Relaxed structures from a DFT study of these cases:
- a Si dangling bond (backed by two N and one O) with Sb in place of the Si near the interface of SiO2 on Si3N4
- a Si dangling bond (backed by two N and one O) near the interface of SiO2 on Si3N4

They can include metastable forms and reference structures, such as a clean host or a free molecule. Learned potentials proposed many of the starting structures, and made any amorphous part.

A periodic cell (H10N81O75SbSi96, charge -4), relaxed in r2SCAN:
263
Lattice="11.3 0 0 0 11.3 0 0.0291 0.0511 25.4063" pbc="T T T"
O 6.352 10.138 0.135
O 0.888 3.44 0.153
N 1.845 6.473 0.295
Si 6.918 8.624 0.252
Si 3.255 9.736 0.282
O 10.531 10.58 0.299
O 9.015 5.929 0.357
N 10.762 7.856 0.412
Si 1.246 1.964 0.844
O 5.061 5.958 0.809
N 4.233 8.378 0.807
N 1.713 9.269 0.824
Si 6.144 4.786 1.106
N 3.822 11.128 1.061
Si 3.478 3.751 1.242
N 8.361 2.972 1.267
Si 5.554 10.935 1.26
Si 10.046 6.615 1.403
N 6.229 1.093 1.556
O 2.704 2.365 1.556
N 5.093 3.545 1.733
N 6.682 7.961 1.833
Si 1.564 6.094 1.897
Si 10.57 11.202 1.866
N 8.99 0.407 1.999
Si 7.79 1.529 2.04
N 11.232 5.498 1.969
N 0.529 1.108 2.155
N 2.731 4.903 2.265
N 7.189 5.249 2.41
Si 5.085 8.437 2.364
Si 1.344 9.201 2.523
Si 5.552 2.18 2.704
Si 8.119 3.811 2.716
N 11.069 9.835 2.81
N 5.257 10.073 2.786
Si 7.448 6.89 2.94
N 9.198 7.1 2.899
Si 3.804 11.041 2.851
N 1.526 7.538 3.017
H 10.324 9.169 2.982
N 7.107 2.528 3.403
Si 11.02 4.627 3.429
N 2.409 10.222 3.449
H 3.659 6.929 3.466
N 4.343 1.269 3.618
N 0.93 3.467 3.732
N 9.543 3.862 3.705
N 4.454 7.511 3.68
Si 0.703 1.755 3.787
Si 2.441 4.254 3.804
H 9.688 1.538 3.94
N 10.501 1.319 4.495
Si 9.711 6.709 4.539
N 11.223 6.006 4.621
N 6.879 7.348 4.573
N 2.494 5.689 4.678
Si 1.401 6.927 4.674
N 1.971 1.17 4.856
N 3.482 3.535 4.957
Si 1.922 10.742 5.049
Si 3.548 1.87 5.066
Si 5.293 7.216 5.148
H 7.481 2.433 5.162
N 8.52 5.54 5.153
Si 9.099 3.977 5.414
N 0.391 10.41 5.683
Si 10.358 0.322 5.818
N 9.316 7.781 5.842
N 8.13 2.679 5.93
Si 3.352 4.99 5.926
Si 7.843 6.834 5.925
N 4.905 5.682 6.009
H 5.624 10.735 6.124
N 1.905 7.695 6.175
N 3.123 10.148 6.163
H 10.979 4.876 6.327
N 9 10.671 6.288
N 5.119 8.297 6.537
N 4.229 1.535 6.627
N 10.274 4.202 6.601
Si 3.397 8.539 6.767
Si 4.4 11.118 6.825
Si 9.371 9.076 6.9
N 2.314 5.144 7.335
N 10.81 0.83 7.362
Si 5.844 5.265 7.408
N 7.043 6.561 7.395
Si 0.444 10.636 7.394
Si 7.532 2.463 7.514
N 6.128 3.547 7.57
Si 1.869 6.775 7.702
N 6.873 0.829 7.836
N 7.759 9.153 7.756
Si 8.073 10.889 7.762
Si 6.373 8.149 7.85
N 10.835 9.272 7.943
Si 4.737 2.552 8.024
N 1.693 0.181 8.209
Si 10.322 3.727 8.207
N 0.658 3.104 8.262
N 3.213 7.667 8.282
Si 0.568 1.445 8.543
N 8.967 2.686 8.507
N 4.365 10.748 8.516
Si 2.016 4.021 8.607
N 4.952 5.529 8.828
N 3.349 3.08 8.868
N 0.626 6.938 8.903
Si 5.718 0.346 9.142
N 8.909 11.165 9.241
Si 0.325 8.598 9.296
Si 4.326 6.994 9.42
Si 2.762 10.903 9.416
N 10.254 4.847 9.518
N 5.642 8.128 9.462
N 5.264 1.884 9.585
H 5.27 4.929 9.579
Si 9.429 1.478 9.675
N 1.777 9.494 9.878
N 11.092 1.342 10.085
N 1.735 4.827 10.117
H 9.42 4.769 10.081
Si 0.27 5.727 10.15
N 6.449 10.641 10.289
Si 3.726 2.195 10.372
N 2.927 0.758 10.609
Si 8.02 11.185 10.694
Si 5.832 9.144 10.834
N 10.912 8.697 10.852
N 8.332 1.587 10.992
N 3.863 6.476 11.008
H 8.796 7.07 10.984
Si 2.932 4.98 11.313
Si 1.148 9.319 11.472
Si 0.639 1.299 11.684
N 3.714 3.459 11.663
Si 9.977 7.56 11.712
N 11.157 6.25 11.786
N 4.423 9.153 11.901
O 6.974 8.733 11.954
Si 3.717 7.621 12.285
N 0.824 10.73 12.302
N 8.568 10.79 12.295
N 2.012 8.031 12.412
Si 8.851 1.221 12.573
O 2.22 5.413 12.734
N 10.43 1.691 12.765
Si 1.133 6.617 12.892
O 5.596 4.66 12.985
Si 7.32 9.942 13.025
N 5.958 11.041 13.072
Si 4.423 3.522 13.263
N 9.576 8.174 13.276
Si 4.484 10.218 13.31
H 10.107 9.027 13.442
O 3.168 11.097 13.602
O 7.781 1.693 13.731
O 5.166 2.175 13.709
N 4.63 7.005 13.738
Si 1.566 10.813 13.796
Si 5.986 5.926 13.908
O 7.437 6.718 13.868
Si 6.305 1.113 14.022
Si 0.024 1.974 14.134
O 1.036 3.232 14.328
O 0.76 6.874 14.475
Si 8.381 7.93 14.478
O 3.499 3.815 14.629
O 0.828 0.643 14.674
N 7.486 9.404 14.672
O 1.378 9.474 14.709
N 4.76 9.49 14.902
Si 4.439 7.863 15.22
O 10.229 2.268 15.311
O 6.198 5.158 15.34
Si 1.44 8.038 15.407
O 6.248 0.472 15.534
Si 2.165 3.352 15.467
Si 6.176 10.128 15.658
O 2.954 7.594 15.768
O 9.094 7.71 15.921
O 2.387 1.925 16.288
O 5.514 7.354 16.364
O 1.523 4.408 16.586
Si 6.271 5.954 16.733
Si 10.242 2.008 16.872
O 10.431 5.74 16.892
O 0.783 8.219 16.88
O 8.741 1.541 17.198
Si 9.254 6.786 17.235
O 0.065 0.945 17.332
O 6.04 9.91 17.286
Si 1.675 0.904 17.384
O 7.754 6.142 17.378
Si 0.187 4.669 17.507
O 1.974 10.574 17.469
O 10.602 3.338 17.706
O 5.437 5.052 17.746
Si 1.222 9.244 18.073
O 4.653 2.759 18.532
Si 7.951 1.746 18.571
O 7.255 3.211 18.631
O 9.632 7.543 18.635
O 6.806 0.66 18.691
O 11.108 9.705 18.731
Si 5.785 10.741 18.666
O 2.232 1.541 18.776
Si 5.786 3.883 18.792
O 4.347 0.143 18.908
O 0.565 5.17 18.982
O 2.115 8.397 19.168
Si 3.764 1.623 19.28
Si 9.982 8.861 19.536
O 9.03 1.436 19.718
O 8.572 9.609 19.771
O 6.046 9.814 19.979
O 5.788 4.657 20.2
O 3.85 6.552 20.206
Si 2.535 7.487 20.474
Si 0.76 5.011 20.586
O 3.8 2.075 20.824
O 1.849 3.834 20.764
Si 7.397 9.842 20.884
O 1.339 6.494 20.966
O 10.608 8.739 21.037
Si 4.849 5.614 21.11
Si 8.99 0.989 21.273
O 10.658 4.602 21.34
O 7.677 11.327 21.524
O 10.258 0.051 21.612
Si 3.061 3.261 21.687
O 2.943 8.492 21.686
O 9.022 2.439 21.985
O 4.034 4.536 21.987
O 5.809 6.567 21.97
O 7.336 8.693 22.019
Si 10.872 9.946 22.134
O 1.154 10.249 22.309
Si 10.098 3.564 22.495
Si 6.845 7.391 22.895
Si 2.232 9.215 22.944
O 2.632 2.548 23.028
O 11.316 2.71 23.055
O 8.109 6.439 23.265
O 1.562 4.755 23.509
O 10.171 9.439 23.485
O 9.318 4.281 23.727
O 1.305 8.157 23.751
Si 1.341 2.94 23.997
O 3.735 6.591 23.984
O 3.28 9.818 24.028
N 6.156 7.787 24.398
Si 8.338 5.34 24.462
Si 2.575 5.507 24.49
O 1.484 1.362 24.789
O 6.93 4.745 25.026
O 3.46 4.285 25.119
Si 4.74 7.169 25.141
Si 9.996 9.257 25.087
Sb 9.421 1.752 25.315
O 8.48 8.845 25.304
Si 1.117 7.981 25.35

A periodic cell (H10N81O75SbSi96, charge -3, net moment 1 μB), relaxed in r2SCAN:
263
Lattice="11.3 0 0 0 11.3 0 0.0291 0.0511 25.4063" pbc="T T T"
O 6.345 10.14 0.144
O 0.884 3.44 0.156
N 1.836 6.471 0.297
Si 6.909 8.625 0.254
Si 3.247 9.736 0.285
O 10.514 10.583 0.298
O 9.009 5.921 0.358
N 10.753 7.857 0.414
Si 1.243 1.964 0.847
O 5.054 5.958 0.812
N 4.223 8.377 0.812
N 1.704 9.268 0.826
Si 6.136 4.784 1.104
N 3.811 11.127 1.071
Si 3.471 3.751 1.248
N 8.346 2.97 1.272
Si 5.544 10.933 1.268
Si 10.037 6.613 1.401
N 6.217 1.091 1.571
O 2.695 2.366 1.569
N 5.084 3.545 1.742
N 6.672 7.963 1.838
Si 1.555 6.091 1.897
Si 10.56 11.202 1.861
N 8.983 0.408 2.022
Si 7.78 1.526 2.046
N 11.223 5.499 1.973
N 0.52 1.108 2.158
N 2.723 4.903 2.274
N 7.178 5.248 2.412
Si 5.074 8.436 2.366
Si 1.331 9.2 2.522
Si 5.542 2.182 2.714
Si 8.105 3.811 2.717
N 11.058 9.837 2.81
N 5.245 10.07 2.797
Si 7.436 6.889 2.937
N 9.187 7.097 2.902
Si 3.794 11.038 2.859
N 1.515 7.538 3.02
H 10.313 9.167 2.966
N 7.097 2.529 3.415
Si 11.008 4.627 3.429
H 3.646 6.927 3.462
N 2.397 10.218 3.458
N 4.331 1.268 3.636
N 0.918 3.469 3.742
N 9.53 3.865 3.707
N 4.44 7.507 3.684
Si 0.688 1.758 3.784
Si 2.429 4.254 3.81
H 9.683 1.461 3.864
N 10.473 1.332 4.481
Si 9.696 6.707 4.538
N 11.21 6.008 4.63
N 6.865 7.341 4.578
N 2.481 5.691 4.687
Si 1.386 6.928 4.67
N 1.948 1.169 4.871
N 3.462 3.533 4.976
Si 1.902 10.741 5.045
Si 3.528 1.867 5.075
Si 5.28 7.208 5.146
H 7.454 2.44 5.168
N 8.51 5.536 5.163
Si 9.083 3.97 5.408
N 0.359 10.399 5.665
Si 10.325 0.321 5.787
N 9.295 7.782 5.845
N 8.096 2.688 5.943
Si 3.337 4.992 5.931
Si 7.827 6.826 5.926
N 4.895 5.673 6.021
N 1.887 7.703 6.177
N 3.105 10.152 6.177
H 10.967 4.867 6.306
H 5.602 10.714 6.271
N 8.966 10.68 6.283
N 5.101 8.287 6.542
N 10.265 4.194 6.592
N 4.198 1.539 6.658
Si 3.381 8.537 6.76
Si 9.335 9.08 6.89
Si 4.343 11.128 6.884
N 10.785 0.84 7.33
N 2.294 5.167 7.343
Si 5.827 5.268 7.423
N 7.032 6.559 7.404
Si 0.406 10.631 7.364
Si 7.517 2.475 7.53
N 6.109 3.544 7.63
Si 1.849 6.795 7.703
Si 6.357 8.145 7.847
N 7.734 9.162 7.76
Si 8.044 10.896 7.76
N 6.848 0.849 7.888
N 10.8 9.283 7.947
Si 4.714 2.551 8.05
N 1.673 0.179 8.149
Si 10.308 3.746 8.2
N 0.646 3.122 8.266
N 3.191 7.687 8.291
Si 0.571 1.459 8.464
N 8.968 2.691 8.511
Si 1.997 4.052 8.607
N 4.297 10.792 8.602
N 4.931 5.543 8.839
N 3.329 3.114 8.872
N 0.612 6.956 8.921
Si 5.7 0.352 9.182
N 8.912 11.167 9.224
Si 0.288 8.613 9.296
Si 4.309 7.013 9.42
Si 2.682 10.934 9.402
N 10.248 4.852 9.524
N 5.629 8.143 9.464
Si 9.448 1.47 9.648
H 5.27 4.964 9.598
N 5.167 1.855 9.65
N 1.747 9.523 9.87
N 11.131 1.298 10.033
N 1.72 4.832 10.135
H 9.393 4.81 10.058
Si 0.258 5.739 10.16
N 6.466 10.646 10.3
Si 3.637 2.253 10.379
N 2.609 0.899 10.594
Si 8.046 11.185 10.69
Si 5.848 9.145 10.838
N 10.916 8.711 10.878
N 8.401 1.582 10.999
N 3.857 6.492 11.017
H 8.799 7.085 10.994
Si 2.924 5.006 11.326
Si 0.751 1.08 11.507
Si 1.173 9.279 11.465
N 3.679 3.466 11.687
Si 9.977 7.565 11.732
N 11.155 6.258 11.8
N 4.436 9.176 11.909
O 6.994 8.733 11.954
Si 3.736 7.636 12.297
N 0.935 10.731 12.282
N 8.631 10.766 12.273
N 2.019 8.029 12.406
Si 8.977 1.189 12.549
N 10.599 1.626 12.703
O 2.219 5.419 12.753
Si 1.134 6.62 12.904
O 5.594 4.7 12.952
Si 7.371 9.94 13.021
N 6.018 11.053 13.062
Si 4.466 3.529 13.258
N 9.591 8.17 13.299
Si 4.545 10.233 13.324
H 10.129 9.013 13.479
O 3.225 11.13 13.591
O 7.911 1.656 13.719
O 5.287 2.212 13.657
N 4.641 7.029 13.741
Si 1.639 10.792 13.812
Si 5.995 5.943 13.906
O 7.446 6.731 13.878
Si 6.405 1.128 14.001
Si 0.04 1.926 14.157
O 1.123 3.127 14.243
O 0.786 6.879 14.487
Si 8.394 7.933 14.502
O 3.542 3.779 14.625
O 0.86 0.603 14.662
O 1.445 9.45 14.687
N 7.52 9.419 14.673
N 4.798 9.511 14.907
Si 4.473 7.883 15.233
O 10.245 2.257 15.294
O 6.195 5.154 15.325
Si 2.197 3.308 15.443
Si 1.476 8.027 15.428
O 6.308 0.497 15.514
Si 6.218 10.156 15.663
O 2.992 7.6 15.791
O 9.106 7.719 15.94
O 2.41 1.893 16.276
O 5.561 7.361 16.353
O 1.502 4.367 16.518
Si 6.292 5.943 16.727
Si 10.242 2.001 16.87
O 10.46 5.747 16.878
O 0.797 8.229 16.878
O 8.742 1.537 17.183
Si 9.273 6.777 17.243
O 0.08 0.95 17.309
O 6.062 9.934 17.281
Si 1.69 0.899 17.396
O 7.78 6.114 17.36
Si 0.198 4.657 17.486
O 1.978 10.571 17.476
O 10.588 3.342 17.68
O 5.446 5.054 17.737
Si 1.227 9.243 18.089
O 4.658 2.766 18.532
Si 7.957 1.753 18.566
O 7.264 3.219 18.616
O 9.647 7.525 18.645
O 6.808 0.674 18.692
O 11.105 9.698 18.729
Si 5.792 10.752 18.671
O 2.238 1.554 18.776
Si 5.794 3.888 18.792
O 4.349 0.15 18.897
O 0.605 5.134 18.957
O 2.12 8.393 19.17
Si 3.773 1.629 19.285
Si 9.985 8.852 19.544
O 9.045 1.437 19.703
O 8.57 9.593 19.767
O 6.048 9.818 19.975
O 5.795 4.662 20.196
O 3.85 6.544 20.208
Si 2.536 7.479 20.48
Si 0.771 4.995 20.574
O 3.811 2.07 20.829
O 1.862 3.824 20.766
O 1.332 6.485 20.947
Si 7.399 9.84 20.883
O 10.614 8.736 21.041
Si 4.853 5.612 21.114
Si 8.997 0.989 21.262
O 10.664 4.589 21.32
O 7.683 11.328 21.509
O 10.264 0.049 21.601
Si 3.07 3.254 21.696
O 2.938 8.482 21.691
O 9.024 2.438 21.973
O 4.044 4.529 21.991
O 5.807 6.57 21.971
O 7.332 8.696 22.022
Si 10.874 9.947 22.135
O 1.156 10.248 22.31
Si 10.098 3.563 22.486
Si 6.84 7.394 22.898
Si 2.229 9.213 22.948
O 2.632 2.543 23.034
O 11.312 2.71 23.056
O 8.104 6.443 23.268
O 1.561 4.751 23.509
O 10.167 9.443 23.485
O 9.312 4.282 23.716
O 1.298 8.156 23.753
Si 1.338 2.938 23.998
O 3.728 6.589 23.987
O 3.275 9.816 24.032
N 6.147 7.79 24.401
Si 8.332 5.338 24.459
Si 2.569 5.505 24.492
O 1.478 1.36 24.794
O 6.925 4.743 25.026
O 3.453 4.284 25.127
Si 4.733 7.169 25.142
Si 9.986 9.257 25.085
Sb 9.408 1.759 25.314
O 8.471 8.844 25.305
Si 1.108 7.98 25.351

A periodic cell (H10N81O75SbSi96, charge -2), relaxed in r2SCAN:
263
Lattice="11.3 0 0 0 11.3 0 0.0291 0.0511 25.4063" pbc="T T T"
O 0.879 3.44 0.157
O 6.333 10.142 0.151
N 1.824 6.469 0.299
Si 6.898 8.628 0.253
Si 3.236 9.735 0.29
O 10.501 10.584 0.301
O 9.003 5.913 0.358
N 10.742 7.859 0.416
Si 1.235 1.964 0.847
O 5.045 5.958 0.811
N 4.213 8.376 0.814
N 1.693 9.267 0.832
Si 6.125 4.783 1.099
N 3.796 11.125 1.083
N 8.33 2.968 1.273
Si 3.46 3.75 1.252
Si 5.53 10.931 1.276
Si 10.025 6.613 1.398
N 6.203 1.087 1.582
O 2.684 2.367 1.58
N 5.073 3.544 1.746
N 6.66 7.964 1.84
Si 1.542 6.088 1.897
Si 10.55 11.2 1.86
N 8.976 0.41 2.04
Si 7.768 1.522 2.048
N 11.21 5.498 1.978
N 0.511 1.105 2.159
N 2.712 4.903 2.282
N 7.165 5.248 2.411
Si 5.061 8.433 2.364
Si 1.318 9.197 2.524
Si 5.529 2.182 2.719
Si 8.089 3.81 2.714
N 11.046 9.837 2.817
N 5.232 10.066 2.807
Si 7.421 6.887 2.932
N 9.172 7.096 2.904
Si 3.782 11.033 2.866
N 1.5 7.535 3.025
H 10.301 9.163 2.955
N 7.085 2.529 3.42
Si 10.991 4.626 3.43
H 3.629 6.92 3.451
N 2.385 10.21 3.472
N 4.317 1.265 3.651
N 9.513 3.866 3.709
N 4.42 7.501 3.682
H 9.678 1.403 3.809
Si 0.67 1.757 3.78
N 0.9 3.468 3.751
Si 2.413 4.251 3.813
N 10.446 1.336 4.468
Si 9.678 6.707 4.536
N 11.19 6.007 4.639
N 6.844 7.338 4.582
N 2.459 5.686 4.697
Si 1.365 6.924 4.669
N 1.924 1.165 4.886
N 3.441 3.527 4.989
Si 1.879 10.737 5.045
Si 3.506 1.862 5.081
H 7.425 2.451 5.147
Si 5.258 7.202 5.139
N 8.492 5.536 5.167
Si 9.059 3.968 5.402
N 0.331 10.393 5.667
Si 10.294 0.315 5.76
N 8.051 2.7 5.942
Si 3.316 4.987 5.935
Si 7.804 6.821 5.925
N 9.273 7.782 5.851
N 4.872 5.669 6.028
N 1.867 7.699 6.185
N 3.067 10.154 6.209
H 10.941 4.869 6.29
N 8.93 10.688 6.276
H 5.552 10.688 6.407
N 5.074 8.278 6.545
N 10.242 4.196 6.591
N 4.155 1.54 6.688
Si 3.357 8.531 6.761
Si 9.298 9.085 6.883
Si 4.274 11.136 6.945
N 10.754 0.853 7.3
N 2.277 5.169 7.358
Si 5.797 5.272 7.429
N 7.011 6.554 7.41
Si 0.373 10.636 7.358
Si 7.47 2.489 7.52
N 6.064 3.543 7.659
Si 1.831 6.799 7.709
Si 7.99 10.9 7.74
Si 6.332 8.139 7.838
N 7.701 9.168 7.755
N 6.802 0.867 7.917
N 10.765 9.297 7.958
Si 4.673 2.548 8.075
N 1.639 0.198 8.156
Si 10.269 3.778 8.202
N 0.604 3.146 8.296
N 3.167 7.697 8.307
Si 0.539 1.484 8.407
N 8.928 2.717 8.5
Si 1.968 4.067 8.621
N 4.224 10.836 8.686
N 3.279 3.101 8.893
N 4.903 5.546 8.85
N 0.597 6.961 8.938
Si 5.668 0.368 9.224
N 8.879 11.178 9.195
Si 0.249 8.611 9.295
Si 4.292 7.022 9.426
Si 2.611 10.959 9.431
N 10.231 4.857 9.548
N 5.616 8.151 9.463
Si 9.405 1.477 9.59
H 5.272 4.989 9.611
N 5.1 1.852 9.71
N 1.709 9.543 9.88
N 11.09 1.266 9.978
H 9.344 4.903 10.029
N 1.707 4.832 10.163
Si 0.246 5.742 10.181
N 6.467 10.655 10.309
Si 3.575 2.294 10.415
N 2.424 0.988 10.678
Si 8.054 11.187 10.68
Si 5.866 9.142 10.838
N 10.906 8.692 10.892
N 8.443 1.587 10.998
N 3.859 6.497 11.03
H 8.792 7.061 11.038
Si 2.924 5.022 11.346
Si 0.659 0.863 11.374
Si 1.176 9.215 11.469
N 3.669 3.476 11.72
N 11.16 6.251 11.829
Si 9.974 7.548 11.763
O 7.035 8.743 11.939
N 4.465 9.178 11.916
N 8.701 10.757 12.244
Si 3.763 7.638 12.313
N 0.949 10.677 12.288
N 2.033 8.011 12.409
Si 9.084 1.17 12.505
N 10.787 1.597 12.613
O 2.226 5.411 12.781
O 5.617 4.735 12.931
Si 1.143 6.61 12.93
Si 7.433 9.938 13.014
N 6.085 11.064 13.049
Si 4.529 3.538 13.259
N 9.614 8.167 13.324
Si 4.608 10.241 13.321
H 10.182 8.986 13.519
O 3.266 11.132 13.539
O 5.412 2.245 13.611
O 8.044 1.629 13.699
N 4.662 7.046 13.751
Si 1.702 10.747 13.81
Si 6.019 5.96 13.912
O 7.466 6.751 13.89
Si 6.507 1.141 13.976
Si 0.127 1.891 14.148
O 1.218 3.075 14.2
O 0.822 6.876 14.513
Si 8.418 7.942 14.53
O 0.923 0.566 14.641
O 3.612 3.751 14.631
O 1.522 9.421 14.686
N 7.564 9.439 14.67
N 4.842 9.534 14.904
O 10.279 2.201 15.22
Si 4.518 7.902 15.248
O 6.214 5.153 15.317
Si 2.259 3.291 15.441
O 6.381 0.525 15.49
Si 1.526 8.01 15.46
Si 6.265 10.185 15.661
O 3.045 7.602 15.823
O 9.127 7.742 15.965
O 2.444 1.876 16.269
O 5.626 7.374 16.34
O 1.533 4.36 16.474
Si 6.331 5.94 16.724
Si 10.257 1.993 16.82
O 10.514 5.775 16.859
O 0.825 8.236 16.887
O 8.757 1.551 17.145
O 0.104 0.958 17.27
O 7.826 6.091 17.343
Si 9.311 6.777 17.253
O 6.087 9.959 17.268
Si 1.713 0.898 17.404
Si 0.231 4.659 17.456
O 1.993 10.573 17.485
O 10.597 3.356 17.581
O 5.472 5.067 17.734
Si 1.243 9.247 18.109
Si 7.982 1.765 18.544
O 4.669 2.783 18.53
O 7.283 3.229 18.598
O 6.83 0.689 18.671
O 9.677 7.511 18.659
O 11.114 9.698 18.73
Si 5.811 10.77 18.666
O 2.251 1.569 18.775
Si 5.813 3.897 18.792
O 4.367 0.168 18.88
O 0.63 5.087 18.938
O 2.138 8.396 19.179
Si 3.79 1.643 19.287
Si 9.999 8.846 19.554
O 9.074 1.441 19.673
O 8.577 9.577 19.761
O 6.059 9.828 19.961
O 5.812 4.668 20.196
O 3.855 6.536 20.211
Si 2.543 7.471 20.486
Si 0.782 4.979 20.564
O 3.827 2.069 20.833
O 1.877 3.817 20.768
O 1.329 6.476 20.922
Si 7.407 9.841 20.877
O 10.627 8.736 21.048
Si 4.862 5.609 21.118
Si 9.012 0.993 21.238
O 10.671 4.58 21.304
O 7.696 11.336 21.481
O 10.274 0.05 21.585
Si 3.082 3.25 21.704
O 2.934 8.471 21.701
O 9.029 2.44 21.95
O 4.059 4.522 21.995
O 5.809 6.575 21.972
O 7.328 8.706 22.022
Si 10.879 9.953 22.138
O 1.161 10.252 22.314
Si 10.098 3.563 22.477
Si 6.838 7.402 22.9
O 2.633 2.539 23.038
Si 2.226 9.21 22.953
O 11.306 2.709 23.058
O 8.102 6.453 23.272
O 1.558 4.748 23.507
O 10.16 9.455 23.484
O 9.302 4.281 23.702
O 1.288 8.158 23.756
Si 1.334 2.937 23.997
O 3.718 6.59 23.988
O 3.27 9.814 24.039
N 6.138 7.793 24.401
Si 8.325 5.337 24.453
Si 2.561 5.504 24.493
O 1.47 1.359 24.796
O 6.918 4.743 25.023
O 3.445 4.285 25.132
Si 4.724 7.17 25.14
Si 9.975 9.259 25.082
Sb 9.4 1.769 25.312
O 8.461 8.846 25.306
Si 1.097 7.979 25.352
